Relaxed structures from a DFT study of HN(CH3)2 adsorbed on Si-terminated PtSi(011) (axes b < a < c)

They can include metastable forms and reference structures, such as a clean host or a free molecule. Learned potentials proposed many of the starting structures, and made any amorphous part.

A slab (C2H7NPt48Si48), relaxed in rev-vdW-DF2 with the first 48 atoms held:
106
Lattice="13.2958 0 0 -5.9615 11.8844 0 0 0 25" pbc="T T F"
Si 6.135 1.099 6
Si 12.101 1.52 6
Si 1.321 4.07 6
Si 7.286 4.491 6
Si -3.494 7.041 6
Si 2.472 7.462 6
Si 4.988 10.012 6
Si -2.342 10.433 6
Pt 3.877 0.831 6.859
Pt 8.06 2.352 6.859
Pt -0.938 3.802 6.859
Pt 3.245 5.323 6.859
Pt 7.544 6.773 6.859
Pt -1.569 8.294 6.859
Pt 2.729 9.744 6.859
Pt 6.912 11.265 6.859
Pt 10.164 0.376 7.21
Pt 1.167 1.826 7.21
Pt 5.35 3.347 7.21
Pt 9.648 4.797 7.21
Pt 0.535 6.318 7.21
Pt 4.834 7.768 7.21
Pt -4.279 9.289 7.21
Pt 0.019 10.739 7.21
Si 7.906 0.108 8.069
Si 10.422 2.658 8.069
Si 3.091 3.079 8.069
Si 5.607 5.629 8.069
Si -1.723 6.051 8.069
Si 0.793 8.601 8.069
Si 6.758 9.022 8.069
Si -4.021 11.572 8.069
Si 4.608 0.151 9.099
Si 7.124 2.701 9.099
Si -0.206 3.122 9.099
Si 2.31 5.672 9.099
Si 8.275 6.093 9.099
Si -2.505 8.643 9.099
Si 3.461 9.065 9.099
Si 5.977 11.615 9.099
Pt 0.567 0.984 9.958
Pt 4.866 2.433 9.958
Pt 9.049 3.955 9.958
Pt 0.051 5.405 9.958
Pt 4.234 6.926 9.958
Pt 8.533 8.376 9.958
Pt -0.58 9.897 9.958
Pt 3.719 11.347 9.958
Pt 6.956 0.466 10.261
Pt 11.18 1.97 10.264
Pt 2.128 3.446 10.268
Pt 6.365 4.938 10.268
Pt -2.673 6.414 10.266
Pt 1.548 7.911 10.265
Pt 5.806 9.385 10.265
Pt -3.266 10.88 10.264
Si 2.837 1.296 11.096
Si 8.95 1.636 11.124
Si -1.969 4.27 11.125
Si 4.117 4.636 11.095
Si 6.511 7.244 11.127
Si -0.681 7.579 11.12
Si 1.701 10.21 11.123
Si 7.795 10.555 11.122
Si -0.422 1.215 12.299
Si 5.569 1.617 12.266
Si 8.058 4.192 12.282
Si 0.719 4.612 12.283
Si 3.241 7.182 12.286
Si 9.201 7.581 12.291
Si -1.57 10.128 12.285
Si 4.389 10.561 12.294
Pt 10.545 0.986 13.046
Pt 5.719 3.939 13.034
Pt 10.033 5.397 13.045
Pt 0.915 6.92 13.048
Pt -3.891 9.891 13.037
Pt 1.542 2.425 13.086
Pt 5.219 8.373 13.052
Pt 0.395 11.336 13.062
Pt 3.57 0.43 13.202
Pt 7.847 1.901 13.215
Pt -1.224 3.398 13.207
Pt 3.02 4.903 13.198
Pt 7.241 6.355 13.203
Pt -1.788 7.837 13.199
Pt 2.429 9.344 13.206
Pt 6.695 10.806 13.204
Si 3.813 2.736 13.975
Si 1.29 0.144 14.186
Si 9.791 3.147 14.169
Si -0.99 5.689 14.177
Si 4.961 6.124 14.183
Si 7.493 8.655 14.17
Si 0.151 9.07 14.177
Si 2.684 11.63 14.179
H 6.007 1.812 15.803
N 4.121 2.78 15.896
H 4.574 3.704 16.001
H 4.626 0.748 16.198
H 2.218 3.608 16.334
C 5.073 1.735 16.375
H 2.335 1.833 16.519
C 2.855 2.787 16.685
H 5.268 1.881 17.447
H 3.09 2.908 17.751

A slab (C2H7NPt48Si48), relaxed in rev-vdW-DF2 with the first 48 atoms held:
106
Lattice="13.2958 0 0 -5.9615 11.8844 0 0 0 25" pbc="T T F"
Si 6.135 1.099 6
Si 12.101 1.52 6
Si 1.321 4.07 6
Si 7.286 4.491 6
Si -3.494 7.041 6
Si 2.472 7.462 6
Si 4.988 10.012 6
Si -2.342 10.433 6
Pt 3.877 0.831 6.859
Pt 8.06 2.352 6.859
Pt -0.938 3.802 6.859
Pt 3.245 5.323 6.859
Pt 7.544 6.773 6.859
Pt -1.569 8.294 6.859
Pt 2.729 9.744 6.859
Pt 6.912 11.265 6.859
Pt 10.164 0.376 7.21
Pt 1.167 1.826 7.21
Pt 5.35 3.347 7.21
Pt 9.648 4.797 7.21
Pt 0.535 6.318 7.21
Pt 4.834 7.768 7.21
Pt -4.279 9.289 7.21
Pt 0.019 10.739 7.21
Si 7.906 0.108 8.069
Si 10.422 2.658 8.069
Si 3.091 3.079 8.069
Si 5.607 5.629 8.069
Si -1.723 6.051 8.069
Si 0.793 8.601 8.069
Si 6.758 9.022 8.069
Si -4.021 11.572 8.069
Si 4.608 0.151 9.099
Si 7.124 2.701 9.099
Si -0.206 3.122 9.099
Si 2.31 5.672 9.099
Si 8.275 6.093 9.099
Si -2.505 8.643 9.099
Si 3.461 9.065 9.099
Si 5.977 11.615 9.099
Pt 0.567 0.984 9.958
Pt 4.866 2.433 9.958
Pt 9.049 3.955 9.958
Pt 0.051 5.405 9.958
Pt 4.234 6.926 9.958
Pt 8.533 8.376 9.958
Pt -0.58 9.897 9.958
Pt 3.719 11.347 9.958
Pt 6.947 0.472 10.277
Pt 11.174 1.971 10.265
Pt 2.136 3.448 10.264
Pt 6.358 4.944 10.267
Pt -2.681 6.414 10.262
Pt 1.557 7.904 10.268
Pt 5.803 9.387 10.266
Pt -3.276 10.884 10.262
Si 2.837 1.306 11.124
Si 8.943 1.641 11.126
Si -1.969 4.272 11.124
Si 4.125 4.61 11.125
Si 6.505 7.246 11.121
Si -0.684 7.572 11.082
Si 1.723 10.215 11.099
Si 7.79 10.556 11.123
Si -0.433 1.233 12.294
Si 5.524 1.648 12.288
Si 8.035 4.194 12.29
Si 0.702 4.625 12.299
Si 3.227 7.171 12.283
Si 9.173 7.594 12.28
Si -1.623 10.163 12.265
Si 4.395 10.576 12.285
Pt 10.538 0.999 13.046
Pt 1.542 2.441 13.048
Pt 5.71 3.96 13.043
Pt 10.008 5.408 13.036
Pt 0.904 6.926 13.085
Pt 5.202 8.379 13.051
Pt -3.913 9.893 13.064
Pt 0.381 11.326 13.072
Pt 3.568 0.438 13.212
Pt 7.819 1.891 13.201
Pt -1.248 3.409 13.209
Pt 3.01 4.889 13.205
Pt 7.231 6.372 13.2
Pt -1.802 7.833 13.167
Pt 2.456 9.361 13.201
Pt 6.69 10.818 13.206
Si 0.156 9.076 13.973
Si 1.284 0.185 14.179
Si 3.81 2.736 14.17
Si 9.764 3.151 14.17
Si -1.02 5.688 14.19
Si 4.953 6.122 14.179
Si 7.465 8.659 14.178
Si 2.69 11.647 14.176
H -1.965 10.137 15.81
N -0.15 9.041 15.898
H -0.671 8.153 15.997
H -0.513 11.103 16.201
H 1.693 8.081 16.323
C -1.026 10.149 16.38
H 1.692 9.854 16.547
C 1.11 8.935 16.691
H -1.228 10.017 17.453
H 0.862 8.805 17.753

A slab (C2H7NPt48Si48), relaxed in rev-vdW-DF2 with the first 48 atoms held:
106
Lattice="13.2958 0 0 -5.9615 11.8844 0 0 0 25" pbc="T T F"
Si 6.135 1.099 6
Si 12.101 1.52 6
Si 1.321 4.07 6
Si 7.286 4.491 6
Si -3.494 7.041 6
Si 2.472 7.462 6
Si 4.988 10.012 6
Si -2.342 10.433 6
Pt 3.877 0.831 6.859
Pt 8.06 2.352 6.859
Pt -0.938 3.802 6.859
Pt 3.245 5.323 6.859
Pt 7.544 6.773 6.859
Pt -1.569 8.294 6.859
Pt 2.729 9.744 6.859
Pt 6.912 11.265 6.859
Pt 10.164 0.376 7.21
Pt 1.167 1.826 7.21
Pt 5.35 3.347 7.21
Pt 9.648 4.797 7.21
Pt 0.535 6.318 7.21
Pt 4.834 7.768 7.21
Pt -4.279 9.289 7.21
Pt 0.019 10.739 7.21
Si 7.906 0.108 8.069
Si 10.422 2.658 8.069
Si 3.091 3.079 8.069
Si 5.607 5.629 8.069
Si -1.723 6.051 8.069
Si 0.793 8.601 8.069
Si 6.758 9.022 8.069
Si -4.021 11.572 8.069
Si 4.608 0.151 9.099
Si 7.124 2.701 9.099
Si -0.206 3.122 9.099
Si 2.31 5.672 9.099
Si 8.275 6.093 9.099
Si -2.505 8.643 9.099
Si 3.461 9.065 9.099
Si 5.977 11.615 9.099
Pt 0.567 0.984 9.958
Pt 4.866 2.433 9.958
Pt 9.049 3.955 9.958
Pt 0.051 5.405 9.958
Pt 4.234 6.926 9.958
Pt 8.533 8.376 9.958
Pt -0.58 9.897 9.958
Pt 3.719 11.347 9.958
Pt 6.95 0.474 10.265
Pt 11.167 1.97 10.262
Pt 2.132 3.443 10.277
Pt 6.36 4.942 10.265
Pt -2.679 6.42 10.263
Pt 1.544 7.915 10.267
Pt 5.8 9.385 10.262
Pt -3.257 10.876 10.268
Si 2.87 1.302 11.099
Si 8.936 1.643 11.122
Si -1.977 4.277 11.124
Si 4.128 4.613 11.126
Si 6.513 7.244 11.124
Si -0.689 7.582 11.125
Si 1.69 10.217 11.121
Si 7.798 10.543 11.081
Si -0.476 1.25 12.265
Si 5.541 1.663 12.285
Si 8.048 4.205 12.294
Si 0.71 4.62 12.288
Si 3.22 7.165 12.29
Si 9.183 7.597 12.3
Si -1.588 10.143 12.284
Si 4.358 10.566 12.28
Pt 5.724 3.971 13.046
Pt 10.023 5.413 13.048
Pt 0.895 6.932 13.043
Pt 5.193 8.38 13.036
Pt 10.529 0.98 13.063
Pt 1.527 2.413 13.073
Pt -3.911 9.898 13.086
Pt 0.387 11.351 13.051
Pt 3.602 0.448 13.202
Pt 7.837 1.905 13.205
Pt -1.246 3.411 13.212
Pt 3.004 4.864 13.201
Pt 7.234 6.381 13.21
Pt -1.804 7.861 13.205
Pt 2.416 9.343 13.2
Pt 6.679 10.805 13.165
Si 1.301 0.164 13.974
Si 3.838 2.735 14.175
Si 9.765 3.157 14.179
Si -1.004 5.708 14.169
Si 4.949 6.123 14.17
Si 7.461 8.66 14.191
Si 0.139 9.094 14.179
Si 2.651 11.631 14.178
H 12.424 1.15 15.79
N 0.987 0.132 15.896
H -5.46 11.108 15.999
H 0.536 2.178 16.183
H -3.1 11.134 16.345
C 0.062 1.205 16.366
H 2.791 1.025 16.544
C 2.244 0.085 16.697
H -0.142 1.071 17.437
H -3.967 11.844 17.76

A slab (C2H7NPt48Si48), relaxed in rev-vdW-DF2 with the first 48 atoms held:
106
Lattice="13.2958 0 0 -5.9615 11.8844 0 0 0 25" pbc="T T F"
Si 6.135 1.099 6
Si 12.101 1.52 6
Si 1.321 4.07 6
Si 7.286 4.491 6
Si -3.494 7.041 6
Si 2.472 7.462 6
Si 4.988 10.012 6
Si -2.342 10.433 6
Pt 3.877 0.831 6.859
Pt 8.06 2.352 6.859
Pt -0.938 3.802 6.859
Pt 3.245 5.323 6.859
Pt 7.544 6.773 6.859
Pt -1.569 8.294 6.859
Pt 2.729 9.744 6.859
Pt 6.912 11.265 6.859
Pt 10.164 0.376 7.21
Pt 1.167 1.826 7.21
Pt 5.35 3.347 7.21
Pt 9.648 4.797 7.21
Pt 0.535 6.318 7.21
Pt 4.834 7.768 7.21
Pt -4.279 9.289 7.21
Pt 0.019 10.739 7.21
Si 7.906 0.108 8.069
Si 10.422 2.658 8.069
Si 3.091 3.079 8.069
Si 5.607 5.629 8.069
Si -1.723 6.051 8.069
Si 0.793 8.601 8.069
Si 6.758 9.022 8.069
Si -4.021 11.572 8.069
Si 4.608 0.151 9.099
Si 7.124 2.701 9.099
Si -0.206 3.122 9.099
Si 2.31 5.672 9.099
Si 8.275 6.093 9.099
Si -2.505 8.643 9.099
Si 3.461 9.065 9.099
Si 5.977 11.615 9.099
Pt 0.567 0.984 9.958
Pt 4.866 2.433 9.958
Pt 9.049 3.955 9.958
Pt 0.051 5.405 9.958
Pt 4.234 6.926 9.958
Pt 8.533 8.376 9.958
Pt -0.58 9.897 9.958
Pt 3.719 11.347 9.958
Pt 6.954 0.473 10.265
Pt 11.176 1.965 10.262
Pt 2.142 3.437 10.262
Pt 6.366 4.941 10.263
Pt -2.688 6.422 10.268
Pt 1.548 7.906 10.277
Pt 5.809 9.386 10.267
Pt -3.266 10.881 10.265
Si 2.85 1.296 11.122
Si 8.942 1.642 11.124
Si -1.98 4.27 11.081
Si 4.136 4.607 11.124
Si 6.512 7.24 11.125
Si -0.697 7.606 11.099
Si 1.698 10.215 11.126
Si 7.801 10.549 11.121
Si -0.418 1.205 12.279
Si 5.538 1.651 12.294
Si 8.061 4.186 12.3
Si 0.757 4.591 12.265
Si 3.238 7.163 12.288
Si 9.205 7.586 12.284
Si -1.572 10.155 12.285
Si 4.387 10.548 12.29
Pt 10.549 0.971 13.036
Pt 5.733 3.958 13.048
Pt 5.221 8.365 13.043
Pt 0.409 11.353 13.046
Pt 1.543 2.423 13.063
Pt 10.027 5.399 13.086
Pt 0.899 6.904 13.073
Pt -3.897 9.892 13.051
Pt 3.577 0.431 13.205
Pt 7.848 1.899 13.21
Pt -1.245 3.387 13.165
Pt 3.034 4.872 13.212
Pt 7.261 6.369 13.205
Pt -1.788 7.877 13.202
Pt 2.427 9.323 13.201
Pt 6.694 10.806 13.2
Si -1.011 5.693 13.974
Si 1.3 0.157 14.178
Si 3.831 2.716 14.179
Si 9.784 3.124 14.191
Si 4.979 6.118 14.169
Si 7.493 8.658 14.179
Si 0.151 9.113 14.175
Si 2.68 11.626 14.17
H 0.838 4.18 15.784
N -0.898 5.396 15.896
H -1.499 4.56 15.999
H 1.136 5.896 16.183
H -2.517 6.689 16.349
C 0.475 5.04 16.363
H -0.892 7.409 16.545
C -1.494 6.503 16.699
H 0.445 4.794 17.434
H -1.493 6.224 17.761
